Relaxed surfaces of VYO4 (I41/a)

Miller indices refer to the conventional cell with roughly a = 5.0 Å, c = 11.2 Å. A slab's termination, or an adsorbate's site, needn't be the most stable one. Unless it was free, the lattice is the bulk crystal's, which may come from another functional.

A (001) slab (16 O, 4 V and 4 Y atoms), relaxed in r2SCAN:
24
Lattice="5.0279 0 0 0 5.0279 0 0 0 25.505" pbc="T T F"
O 0.852 0.098 7.665
O 4.176 2.416 7.665
V 0 1.257 8.552
Y 2.514 3.771 8.644
O 3.742 0.434 9.435
O 1.286 2.08 9.435
O 3.75 3.003 10.466
O 1.278 4.539 10.466
Y 2.514 1.257 11.331
V 0 3.771 11.346
O 4.299 0.007 12.248
O 0.728 2.507 12.248
O 1.785 0.007 13.257
O 3.242 2.507 13.257
Y 0 1.257 14.174
V 2.514 3.771 14.159
O 1.236 3.003 15.038
O 3.792 4.539 15.038
O 1.228 0.434 16.07
O 3.8 2.08 16.07
Y 0 3.771 16.861
V 2.514 1.257 16.953
O 3.366 0.098 17.84
O 1.662 2.416 17.84

A (114) slab (40 O, 10 V and 10 Y atoms), relaxed in r2SCAN:
60
Lattice="7.1106 0 0 3.5553 9.052 0 0 0 28.368" pbc="T T F"
O 7.685 7.745 7.961
V 6.561 7.675 9.208
O 4.937 8.534 9.24
O 3.209 1.675 9.342
Y 9.674 7.922 9.293
O 6.289 6.065 9.561
O 6.11 1.118 9.653
O 2.784 5.742 9.811
O 4.906 3.557 10.245
Y 1.166 1.566 10.289
V 4.597 1.926 10.271
O 7.734 8.2 10.396
V 2.558 5.083 11.346
O 2.106 3.405 11.365
Y 6.084 5.014 11.534
O 10.201 7.954 11.548
O 4.137 1.414 11.889
O 6.686 2.753 12.037
O 8.275 5.891 11.954
O 5.82 7.28 12.091
O 1.385 0.738 12.311
O 3.975 5.259 12.353
V 4.447 8.139 12.577
Y 8.004 8.189 12.585
Y 2.725 2.309 13.54
V 6.266 2.234 13.6
O 5.916 0.544 13.755
O 6.512 5.134 13.849
O 4.842 3.11 14.072
O 4.044 7.537 14.142
O 3.066 0.07 14.226
O 2.268 4.497 14.296
O 7.709 2.473 14.519
O 8.305 7.063 14.613
Y 4.385 5.298 14.828
V 7.955 5.373 14.768
V 6.219 8.519 15.791
Y 9.772 8.47 15.783
O 3.136 2.348 16.015
O 5.726 6.869 16.057
O 1.291 0.327 16.277
O 7.536 4.853 16.331
O 5.946 1.716 16.414
O 2.974 6.193 16.479
Y 1.027 2.593 16.834
O 7.576 8.704 16.82
V 4.552 2.524 17.022
O 5.005 4.202 17.002
O 10.043 8.459 17.972
O 2.204 4.05 18.123
V 2.513 5.681 18.097
Y 5.945 6.04 18.079
O 4.327 1.865 18.557
O 8.111 6.489 18.715
O 0.822 1.542 18.807
O 3.902 5.931 19.026
O 5.729 8.125 19.128
Y 8.103 8.737 19.075
V 4.105 8.984 19.159
O 10.091 8.914 20.407

A (213) slab (48 O, 12 V and 12 Y atoms), relaxed in r2SCAN:
72
Lattice="6.6347 0 0 1.9051 11.0802 0 0 0 27.7525" pbc="T T F"
O 7.906 7.688 6.653
O 6.865 10 7.853
V 7.755 8.486 8.015
O 2.67 9.115 8.635
O 6.111 3.705 8.683
O 2.067 0.485 9.032
Y 4.961 9.524 8.991
O 4.589 1.501 9.138
O 6.568 7.738 9.136
Y 6.401 0.131 9.341
O 2.617 3.376 9.362
V 3.064 1.792 9.726
V 6.353 3.524 10.239
O 6.941 1.891 10.643
O 6.387 10.359 10.573
O 7.344 4.922 10.741
Y 2.923 5.001 10.868
O 4.593 8.368 10.913
O 2.153 7.228 11.037
O 4.842 3.801 11.108
Y 6.491 6.956 11.245
O 2.572 10.161 11.244
O 3.047 1.681 11.494
V 3.06 8.559 11.676
O 4.495 6.169 12.331
V 6.415 10.295 12.276
Y 1.197 0.969 12.622
O 7.027 8.703 12.607
O 5.49 0.543 12.758
O 2.668 4.171 12.904
O 4.882 10.47 13.017
Y 4.491 2.645 13.088
O 6.836 3.046 13.125
O 7.259 5.943 13.286
O 3.065 8.488 13.383
V 1.141 4.359 13.709
V 4.508 6.078 14.044
O 2.584 1.949 14.369
O 5.024 4.494 14.466
O 5.448 7.39 14.628
Y 7.793 7.792 14.665
O 2.672 11.047 14.736
O 2.981 6.266 14.849
O 6.793 9.894 14.994
O 5.257 1.733 15.146
Y 4.452 9.467 15.13
O 1.154 4.268 15.421
V 5.869 0.141 15.476
V 2.589 1.878 16.076
O 2.601 8.756 16.258
O 3.077 0.276 16.509
Y 5.792 3.48 16.507
O 7.441 6.636 16.644
O 3.495 3.208 16.715
O 1.055 2.069 16.84
Y 2.726 5.435 16.885
O 4.939 5.515 17.012
O 5.342 8.545 17.109
O 5.896 0.078 17.18
V 5.931 6.913 17.514
V 2.585 8.645 18.026
O 3.032 7.061 18.391
Y 5.883 10.306 18.411
O 5.715 2.699 18.617
O 7.695 8.936 18.615
O 3.582 9.951 18.72
Y 0.688 0.912 18.762
O 2.979 1.321 19.117
O 6.173 6.731 19.069
V 4.528 1.95 19.737
O 5.418 0.437 19.9
O 4.378 2.749 21.1

A (112) slab (32 O, 8 V and 8 Y atoms), relaxed in r2SCAN:
48
Lattice="6.6347 0 0 0 7.1106 0 0 0 27.6608" pbc="T T F"
O 1.373 0.682 7.726
O 4.586 0.482 8.508
O 6.549 5.631 8.682
O 4.006 4.726 8.955
V 1.634 0.955 9.268
O 2.603 2.453 9.326
V 5.04 6.145 9.251
Y 4.827 2.562 9.456
Y 1.737 4.586 9.487
O 0.122 1.423 10.026
O 2.262 6.62 10.115
O 6.368 3.983 10.685
O 5.018 6.531 10.971
O 2.556 4.11 11.543
O 4.549 2.239 11.638
O 2.095 1.272 12.157
Y 6.419 0.865 12.274
V 6.375 4.435 12.341
Y 3.121 6.254 12.299
V 3.046 2.675 12.369
O 0.738 5.841 12.457
O 4.855 4.806 13.07
O 0.312 3.027 13.156
O 4.506 0.521 13.621
O 3.048 3.035 14.039
O 0.607 0.528 14.504
O 2.699 5.859 14.591
O 0.181 4.825 15.204
V 4.508 0.881 15.292
V 1.179 6.23 15.32
Y 1.135 2.691 15.386
Y 4.433 4.412 15.362
O 5.459 2.283 15.504
O 3.005 1.317 16.023
O 4.998 6.556 16.118
O 2.536 4.135 16.69
O 1.186 6.682 16.975
O 5.292 4.046 17.545
O 0.797 2.132 17.635
Y 2.727 0.994 18.205
Y 5.817 6.08 18.174
O 4.951 1.103 18.334
V 5.92 2.6 18.393
V 2.514 4.52 18.41
O 3.548 5.939 18.706
O 1.005 5.035 18.979
O 2.968 3.074 19.153
O 6.181 2.873 19.935
